Relaxed structures from a DFT study of Re on Mo's site at the 1/2⟨111⟩ edge dislocation in Mo (Im-3m)

They can include metastable forms and reference structures, such as a clean host or a free molecule. Learned potentials proposed many of the starting structures, and made any amorphous part.

The defect in the dipole's cell (Mo608Re), relaxed in PBEsol with the first 428 atoms held:
609
Lattice="39.4671 0 0 0.48 30.9928 -2.5555 0 0 7.6665" pbc="T T T"
Mo 0.737 15.525 -1.279
Mo 19.166 15.548 -1.276
Mo 3.352 15.666 -1.283
Mo 16.553 15.688 -1.271
Mo 5.978 15.79 -1.285
Mo 13.926 15.808 -1.269
Mo 8.623 15.868 -1.281
Mo 11.278 15.875 -1.274
Mo 3.249 20.169 -1.292
Mo 16.651 20.191 -1.264
Mo 5.921 20.255 -1.288
Mo 8.605 20.305 -1.281
Mo 11.294 20.31 -1.274
Mo 13.979 20.27 -1.267
Mo 3.116 24.606 -1.279
Mo 16.776 24.633 -1.279
Mo 5.853 24.684 -1.278
Mo 8.585 24.732 -1.278
Mo 11.314 24.739 -1.277
Mo 14.043 24.704 -1.277
Mo 39.632 28.833 -1.274
Mo 19.711 28.874 -1.284
Mo 2.982 28.958 -1.275
Mo 16.897 29.002 -1.282
Mo 5.782 29.067 -1.276
Mo 8.563 29.141 -1.276
Mo 14.105 29.103 -1.283
Mo 11.332 29.156 -1.281
Mo 7.921 9.15 -0.061
Mo 0.536 0.027 -0.001
Mo 17.433 0.123 -0.001
Mo 3.369 0.162 -0.002
Mo 6.193 0.287 -0.003
Mo 14.602 0.259 -0.001
Mo 8.998 0.365 -0.001
Mo 11.792 0.355 -0.001
Mo 26 4.092 0.002
Mo 28.751 4.053 -0.001
Mo 31.499 4.063 -0.003
Mo 34.255 4.121 -0.004
Mo 23.237 4.174 0.003
Mo 37.024 4.211 -0.005
Mo 0.342 4.321 -0.009
Mo 20.457 4.281 0.006
Mo 3.151 4.448 -0.015
Mo 17.654 4.41 0.012
Mo 6.005 4.602 -0.018
Mo 14.806 4.567 0.015
Mo 11.882 4.737 0
Mo 8.942 4.756 -0.001
Mo 26.061 8.509 -0.007
Mo 28.769 8.474 -0.003
Mo 31.477 8.481 0.001
Mo 34.185 8.527 0.005
Mo 23.36 8.578 -0.009
Mo 36.887 8.604 0.007
Mo 20.668 8.673 -0.008
Mo 39.581 8.703 0.005
Mo 2.783 8.817 0
Mo 17.996 8.785 -0.003
Mo 15.368 8.926 0.015
Mo 5.402 8.957 -0.021
Mo 10.372 9.237 0.008
Mo 36.768 13.08 0.011
Mo 20.845 13.179 -0.012
Mo 39.395 13.207 0.009
Mo 2.541 13.349 0.006
Mo 18.233 13.32 -0.008
Mo 5.145 13.5 0.004
Mo 15.631 13.474 -0.004
Mo 7.76 13.626 0.002
Mo 13.021 13.609 -0.001
Mo 10.391 13.67 0
Mo 2.426 17.883 -0.013
Mo 18.353 17.864 0.012
Mo 5.066 17.995 -0.012
Mo 15.719 17.981 0.014
Mo 7.724 18.072 -0.007
Mo 10.396 18.096 0.002
Mo 13.065 18.064 0.01
Mo 2.286 22.367 -0.008
Mo 15.813 22.448 0.007
Mo 18.508 22.36 0.006
Mo 4.986 22.452 -0.007
Mo 7.693 22.509 -0.004
Mo 10.401 22.529 0.001
Mo 13.109 22.507 0.004
Mo 2.124 26.756 0.004
Mo 18.688 26.756 -0.007
Mo 4.898 26.854 0.002
Mo 7.657 26.924 0.001
Mo 10.407 26.95 0
Mo 13.156 26.926 -0.003
Mo 15.914 26.857 -0.004
Mo 35.763 30.797 -0.001
Mo 21.696 30.924 -0.001
Mo 38.594 30.931 -0.001
Mo 12.836 9.119 0.058
Mo 4.847 6.682 1.25
Mo 7.726 6.818 1.226
Mo 30.587 1.847 1.276
Mo 25.041 1.926 1.281
Mo 27.819 1.855 1.279
Mo 33.362 1.905 1.274
Mo 22.242 2.038 1.281
Mo 36.157 2.006 1.274
Mo 38.969 2.127 1.272
Mo 19.421 2.17 1.283
Mo 2.33 2.26 1.269
Mo 16.58 2.319 1.285
Mo 5.179 2.408 1.269
Mo 8.033 2.543 1.271
Mo 13.721 2.477 1.281
Mo 10.875 2.571 1.279
Mo 25.12 6.316 1.276
Mo 27.85 6.268 1.276
Mo 30.578 6.262 1.276
Mo 33.309 6.298 1.277
Mo 22.385 6.396 1.278
Mo 36.044 6.367 1.277
Mo 19.643 6.496 1.283
Mo 38.785 6.46 1.275
Mo 2.066 6.567 1.267
Mo 16.886 6.612 1.296
Mo 14.068 6.742 1.31
Mo 11.056 6.852 1.3
Mo 27.882 10.699 1.27
Mo 30.571 10.69 1.277
Mo 33.258 10.725 1.284
Mo 22.534 10.842 1.262
Mo 25.2 10.752 1.264
Mo 35.934 10.801 1.29
Mo 38.594 10.906 1.29
Mo 1.764 11.03 1.288
Mo 19.887 10.957 1.265
Mo 17.268 11.093 1.27
Mo 4.369 11.178 1.281
Mo 14.681 11.264 1.281
Mo 6.945 11.353 1.271
Mo 12.107 11.42 1.286
Mo 9.524 11.462 1.274
Mo 20.036 15.499 1.276
Mo 1.608 15.573 1.275
Mo 17.425 15.642 1.284
Mo 4.225 15.71 1.271
Mo 6.857 15.822 1.271
Mo 14.804 15.772 1.287
Mo 9.509 15.879 1.276
Mo 12.163 15.86 1.284
Mo 1.477 20.097 1.264
Mo 4.138 20.201 1.263
Mo 14.872 20.248 1.29
Mo 17.538 20.157 1.291
Mo 6.814 20.276 1.27
Mo 9.502 20.311 1.276
Mo 12.19 20.302 1.284
Mo 1.288 24.542 1.279
Mo 4.029 24.635 1.277
Mo 17.689 24.604 1.276
Mo 6.765 24.704 1.276
Mo 9.495 24.739 1.278
Mo 12.223 24.732 1.278
Mo 14.953 24.684 1.278
Mo 20.653 28.828 1.27
Mo 1.106 28.876 1.282
Mo 3.917 28.997 1.28
Mo 17.833 28.961 1.272
Mo 6.712 29.097 1.28
Mo 12.255 29.145 1.275
Mo 15.033 29.074 1.272
Mo 9.486 29.154 1.278
Mo 37.95 4.246 2.55
Mo 1.275 4.361 2.545
Mo 4.096 4.495 2.539
Mo 6.971 4.659 2.537
Mo 26.964 8.493 2.55
Mo 21.564 8.639 2.547
Mo 24.26 8.552 2.547
Mo 6.254 9.014 2.521
Mo 8.748 9.203 2.507
Mo 21.718 13.135 2.542
Mo 19.102 13.271 2.546
Mo 0.676 17.796 2.544
Mo 3.303 17.923 2.542
Mo 5.95 18.025 2.544
Mo 3.185 22.398 2.547
Mo 5.887 22.475 2.549
Mo 19.617 26.718 2.547
Mo 1.48 0.072 2.554
Mo 18.378 0.075 2.554
Mo 4.312 0.206 2.554
Mo 15.544 0.216 2.554
Mo 7.13 0.321 2.553
Mo 12.727 0.331 2.556
Mo 9.93 0.373 2.554
Mo 24.16 4.143 2.558
Mo 26.917 4.074 2.557
Mo 29.666 4.051 2.554
Mo 32.417 4.078 2.552
Mo 35.176 4.148 2.552
Mo 21.386 4.243 2.561
Mo 18.592 4.365 2.566
Mo 15.761 4.51 2.57
Mo 12.871 4.684 2.567
Mo 9.923 4.78 2.555
Mo 29.671 8.472 2.554
Mo 32.38 8.492 2.558
Mo 35.087 8.55 2.561
Mo 37.787 8.635 2.562
Mo 1.008 8.739 2.56
Mo 18.882 8.746 2.551
Mo 3.665 8.86 2.552
Mo 16.235 8.876 2.562
Mo 13.665 9.045 2.599
Mo 11.18 9.222 2.593
Mo 37.646 13.12 2.566
Mo 0.801 13.253 2.564
Mo 3.409 13.399 2.561
Mo 16.498 13.422 2.551
Mo 6.015 13.547 2.559
Mo 13.892 13.569 2.553
Mo 8.635 13.652 2.557
Mo 11.269 13.661 2.556
Mo 19.227 17.82 2.566
Mo 16.6 17.945 2.569
Mo 13.952 18.041 2.567
Mo 8.614 18.086 2.55
Mo 11.287 18.092 2.56
Mo 16.712 22.421 2.562
Mo 8.596 22.52 2.553
Mo 11.304 22.526 2.557
Mo 14.012 22.491 2.56
Mo 39.732 26.682 2.562
Mo 3.05 26.791 2.558
Mo 16.837 26.826 2.55
Mo 5.819 26.882 2.557
Mo 8.574 26.938 2.556
Mo 11.323 26.948 2.554
Mo 14.074 26.907 2.552
Mo 36.706 30.841 2.555
Mo 22.642 30.876 2.555
Mo 39.539 30.976 2.555
Mo 28.742 1.844 3.833
Mo 25.969 1.896 3.836
Mo 31.511 1.86 3.83
Mo 34.292 1.935 3.829
Mo 23.177 1.997 3.836
Mo 37.092 2.045 3.829
Mo 20.364 2.124 3.837
Mo 0.443 2.17 3.827
Mo 3.277 2.308 3.824
Mo 17.53 2.267 3.84
Mo 14.674 2.425 3.839
Mo 6.132 2.458 3.825
Mo 8.98 2.568 3.826
Mo 11.822 2.555 3.837
Mo 26.031 6.296 3.831
Mo 28.759 6.262 3.831
Mo 31.488 6.269 3.831
Mo 34.22 6.318 3.832
Mo 23.297 6.366 3.832
Mo 36.957 6.397 3.832
Mo 0.233 6.494 3.828
Mo 20.558 6.461 3.835
Mo 2.987 6.605 3.816
Mo 17.809 6.572 3.845
Mo 5.788 6.724 3.801
Mo 8.73 6.847 3.791
Mo 26.093 10.73 3.821
Mo 28.778 10.691 3.827
Mo 31.467 10.697 3.834
Mo 34.152 10.747 3.842
Mo 23.421 10.809 3.817
Mo 36.823 10.834 3.845
Mo 20.767 10.916 3.819
Mo 39.476 10.945 3.845
Mo 18.138 11.045 3.824
Mo 2.636 11.076 3.842
Mo 5.231 11.236 3.833
Mo 15.54 11.203 3.832
Mo 7.805 11.399 3.826
Mo 12.967 11.376 3.841
Mo 10.387 11.468 3.835
Mo 39.334 15.478 3.833
Mo 2.48 15.62 3.828
Mo 18.296 15.595 3.837
Mo 15.679 15.732 3.841
Mo 5.101 15.752 3.825
Mo 7.739 15.848 3.828
Mo 13.045 15.837 3.841
Mo 10.394 15.881 3.835
Mo 2.362 20.134 3.819
Mo 18.423 20.121 3.846
Mo 5.028 20.23 3.821
Mo 15.762 20.221 3.846
Mo 7.709 20.293 3.827
Mo 10.398 20.313 3.834
Mo 13.085 20.288 3.841
Mo 2.202 24.575 3.833
Mo 18.602 24.572 3.83
Mo 4.942 24.661 3.832
Mo 7.675 24.72 3.832
Mo 10.405 24.741 3.833
Mo 13.133 24.72 3.833
Mo 15.864 24.66 3.832
Mo 38.689 28.789 3.839
Mo 2.045 28.918 3.836
Mo 18.771 28.919 3.827
Mo 4.851 29.034 3.835
Mo 15.964 29.04 3.828
Mo 7.638 29.122 3.835
Mo 13.179 29.128 3.829
Mo 10.409 29.159 3.832
Mo 15.018 6.695 3.86
Mo 12.106 6.833 3.881
Mo 19.324 0.027 5.11
Mo 2.425 0.117 5.11
Mo 5.254 0.248 5.109
Mo 16.488 0.17 5.109
Mo 8.065 0.348 5.109
Mo 13.663 0.298 5.111
Mo 10.86 0.369 5.109
Mo 25.081 4.116 5.113
Mo 27.834 4.061 5.111
Mo 30.582 4.054 5.108
Mo 33.335 4.097 5.107
Mo 22.313 4.207 5.115
Mo 36.099 4.179 5.106
Mo 19.526 4.322 5.119
Mo 38.878 4.283 5.103
Mo 2.211 4.403 5.099
Mo 5.047 4.546 5.093
Mo 16.71 4.458 5.126
Mo 13.843 4.626 5.127
Mo 7.948 4.712 5.099
Mo 10.895 4.772 5.108
Mo 25.16 8.528 5.103
Mo 27.866 8.482 5.106
Mo 30.574 8.474 5.11
Mo 33.283 8.508 5.114
Mo 22.462 8.607 5.102
Mo 35.988 8.576 5.117
Mo 19.774 8.708 5.104
Mo 38.685 8.668 5.117
Mo 1.898 8.776 5.114
Mo 17.114 8.829 5.112
Mo 4.54 8.907 5.101
Mo 14.512 8.981 5.139
Mo 7.095 9.082 5.061
Mo 9.574 9.234 5.087
Mo 22.594 13.093 5.096
Mo 19.972 13.224 5.099
Mo 38.521 13.163 5.121
Mo 1.672 13.3 5.119
Mo 4.277 13.45 5.115
Mo 17.365 13.37 5.104
Mo 14.762 13.523 5.107
Mo 6.886 13.59 5.114
Mo 12.146 13.64 5.111
Mo 9.513 13.667 5.112
Mo 1.55 17.84 5.099
Mo 17.478 17.906 5.124
Mo 4.184 17.96 5.098
Mo 14.837 18.013 5.123
Mo 6.836 18.051 5.101
Mo 9.504 18.094 5.109
Mo 12.177 18.081 5.118
Mo 1.388 22.334 5.103
Mo 4.085 22.426 5.103
Mo 17.611 22.392 5.118
Mo 6.79 22.494 5.105
Mo 9.499 22.527 5.11
Mo 12.207 22.519 5.113
Mo 14.913 22.471 5.117
Mo 1.196 26.72 5.116
Mo 3.974 26.824 5.113
Mo 17.761 26.792 5.105
Mo 6.739 26.905 5.112
Mo 9.491 26.947 5.111
Mo 12.239 26.94 5.108
Mo 14.993 26.884 5.107
Mo 23.587 30.829 5.11
Mo 37.65 30.886 5.111
Mo 20.75 30.972 5.11
Mo 12.011 9.179 5.168
Mo 6.746 6.771 6.35
Mo 29.665 1.842 6.388
Mo 26.895 1.872 6.391
Mo 32.435 1.88 6.385
Mo 24.11 1.959 6.391
Mo 35.223 1.969 6.385
Mo 21.304 2.08 6.392
Mo 38.03 2.085 6.383
Mo 1.385 2.214 6.382
Mo 18.477 2.218 6.394
Mo 4.227 2.357 6.38
Mo 15.628 2.372 6.396
Mo 7.084 2.505 6.384
Mo 12.77 2.521 6.391
Mo 9.927 2.575 6.386
Mo 24.209 6.34 6.387
Mo 26.94 6.28 6.386
Mo 29.668 6.26 6.387
Mo 32.398 6.281 6.387
Mo 35.132 6.341 6.387
Mo 21.472 6.427 6.389
Mo 37.871 6.428 6.387
Mo 1.149 6.53 6.381
Mo 18.727 6.533 6.397
Mo 3.913 6.644 6.367
Mo 15.956 6.653 6.412
Mo 13.098 6.794 6.433
Mo 9.837 6.851 6.375
Mo 26.987 10.712 6.378
Mo 29.674 10.688 6.385
Mo 32.363 10.709 6.392
Mo 24.31 10.779 6.374
Mo 35.044 10.772 6.399
Mo 21.649 10.878 6.373
Mo 37.71 10.868 6.401
Mo 0.888 10.987 6.401
Mo 19.011 11 6.377
Mo 3.505 11.125 6.396
Mo 16.403 11.146 6.383
Mo 6.089 11.297 6.385
Mo 13.826 11.325 6.396
Mo 8.665 11.438 6.381
Mo 11.248 11.452 6.396
Mo 29.683 19.533 -1.281
Mo 27.105 19.626 -1.293
Mo 32.263 19.611 -1.267
Mo 24.53 19.796 -1.279
Mo 34.838 19.77 -1.279
Mo 37.435 19.927 -1.289
Mo 21.933 19.953 -1.27
Mo 0.595 20.057 -1.292
Mo 19.305 20.083 -1.266
Mo 27.97 24.158 -1.325
Mo 25.055 24.305 -1.306
Mo 34.291 24.281 -1.25
Mo 22.264 24.427 -1.293
Mo 37.089 24.398 -1.263
Mo 19.515 24.539 -1.282
Mo 39.841 24.508 -1.275
Mo 28.256 28.439 -1.283
Mo 31.093 28.429 -1.273
Mo 33.943 28.544 -1.274
Mo 25.404 28.571 -1.284
Mo 22.546 28.732 -1.286
Mo 36.799 28.696 -1.271
Mo 31.361 24.146 -1.234
Mo 26.402 21.953 -0.05
Mo 28.786 12.91 -0.007
Mo 31.459 12.916 0.003
Mo 26.12 12.959 -0.013
Mo 34.121 12.978 0.009
Mo 23.472 13.055 -0.015
Mo 28.804 17.343 -0.001
Mo 31.439 17.347 -0.006
Mo 26.18 17.433 0.002
Mo 34.056 17.459 -0.006
Mo 23.574 17.577 0.002
Mo 36.662 17.605 -0.007
Mo 20.969 17.727 0.007
Mo 39.27 17.75 -0.01
Mo 28.884 21.771 -0.042
Mo 33.814 21.993 0.033
Mo 23.833 22.123 -0.01
Mo 36.408 22.143 0.002
Mo 21.189 22.253 0.003
Mo 39.065 22.263 -0.006
Mo 30.155 26.209 -0.003
Mo 27.213 26.306 -0.01
Mo 33.108 26.347 0.014
Mo 24.313 26.489 -0.017
Mo 35.981 26.51 0.015
Mo 21.483 26.635 -0.013
Mo 38.801 26.642 0.008
Mo 30.145 30.625 -0.001
Mo 27.349 30.666 -0.002
Mo 32.943 30.68 0.001
Mo 24.532 30.782 -0.001
Mo 31.316 21.806 0.069
Mo 26.004 24.257 1.241
Mo 27.909 15.141 1.27
Mo 30.564 15.123 1.277
Mo 25.268 15.228 1.267
Mo 33.215 15.181 1.283
Mo 35.845 15.294 1.283
Mo 22.647 15.356 1.27
Mo 38.463 15.431 1.279
Mo 30.545 19.543 1.28
Mo 27.962 19.583 1.268
Mo 25.389 19.736 1.271
Mo 33.125 19.655 1.286
Mo 35.701 19.827 1.272
Mo 22.802 19.904 1.282
Mo 20.184 20.042 1.289
Mo 38.308 19.973 1.266
Mo 29.033 24.117 1.271
Mo 32.373 24.191 1.323
Mo 35.234 24.322 1.302
Mo 23.186 24.388 1.257
Mo 38.009 24.436 1.286
Mo 20.429 24.503 1.271
Mo 29.202 28.422 1.275
Mo 26.358 28.518 1.273
Mo 32.041 28.457 1.282
Mo 34.897 28.596 1.284
Mo 23.496 28.68 1.269
Mo 37.746 28.744 1.284
Mo 27.007 12.937 2.543
Mo 24.352 13.019 2.54
Mo 34.925 17.505 2.55
Mo 37.53 17.655 2.547
Re 29.69 21.733 2.549
Mo 27.226 21.889 2.493
Mo 24.695 22.073 2.536
Mo 0.492 22.299 2.548
Mo 25.269 26.432 2.538
Mo 22.421 26.589 2.541
Mo 29.677 12.905 2.552
Mo 32.348 12.931 2.561
Mo 35.006 13.008 2.565
Mo 29.68 17.334 2.553
Mo 27.052 17.393 2.556
Mo 32.311 17.38 2.551
Mo 24.441 17.525 2.557
Mo 21.839 17.678 2.561
Mo 32.15 21.867 2.617
Mo 34.673 22.048 2.575
Mo 22.075 22.214 2.556
Mo 37.289 22.187 2.554
Mo 19.403 22.326 2.561
Mo 28.202 26.248 2.556
Mo 31.135 26.235 2.553
Mo 34.074 26.405 2.573
Mo 36.926 26.556 2.568
Mo 28.283 30.642 2.555
Mo 31.075 30.634 2.555
Mo 25.474 30.738 2.554
Mo 33.88 30.715 2.556
Mo 28.794 15.126 3.828
Mo 31.449 15.136 3.835
Mo 26.145 15.191 3.822
Mo 34.093 15.215 3.839
Mo 23.519 15.311 3.824
Mo 36.719 15.338 3.837
Mo 20.905 15.451 3.83
Mo 28.822 19.552 3.825
Mo 31.405 19.571 3.838
Mo 26.243 19.674 3.822
Mo 33.98 19.712 3.836
Mo 23.666 19.853 3.836
Mo 36.566 19.879 3.826
Mo 21.06 19.998 3.843
Mo 39.184 20.016 3.82
Mo 30.267 24.115 3.833
Mo 26.963 24.208 3.789
Mo 24.115 24.347 3.808
Mo 21.345 24.466 3.823
Mo 38.926 24.473 3.838
Mo 30.147 28.42 3.835
Mo 27.308 28.473 3.828
Mo 32.99 28.496 3.837
Mo 24.449 28.626 3.825
Mo 35.849 28.647 3.84
Mo 21.598 28.781 3.825
Mo 33.337 24.235 3.871
Mo 36.165 24.36 3.853
Mo 28.059 21.822 5.035
Mo 27.895 12.92 5.101
Mo 30.568 12.908 5.111
Mo 25.236 12.987 5.097
Mo 33.236 12.951 5.119
Mo 35.888 13.043 5.122
Mo 30.557 17.339 5.107
Mo 27.923 17.356 5.112
Mo 33.183 17.417 5.105
Mo 25.308 17.477 5.112
Mo 22.706 17.628 5.115
Mo 35.793 17.555 5.105
Mo 38.399 17.703 5.102
Mo 20.099 17.774 5.12
Mo 30.494 21.763 5.142
Mo 25.556 22.018 5.079
Mo 35.532 22.097 5.121
Mo 22.956 22.17 5.108
Mo 38.174 22.226 5.107
Mo 20.298 22.291 5.115
Mo 29.185 26.215 5.113
Mo 32.125 26.286 5.119
Mo 26.234 26.371 5.096
Mo 23.365 26.541 5.095
Mo 35.031 26.459 5.126
Mo 37.865 26.6 5.122
Mo 20.548 26.677 5.101
Mo 29.214 30.628 5.111
Mo 26.413 30.699 5.109
Mo 32.008 30.652 5.111
Mo 34.82 30.755 5.111
Mo 32.972 21.926 5.162
Mo 29.679 15.118 6.385
Mo 27.027 15.165 6.379
Mo 32.332 15.157 6.392
Mo 24.393 15.267 6.379
Mo 34.97 15.252 6.394
Mo 21.776 15.403 6.383
Mo 37.591 15.384 6.392
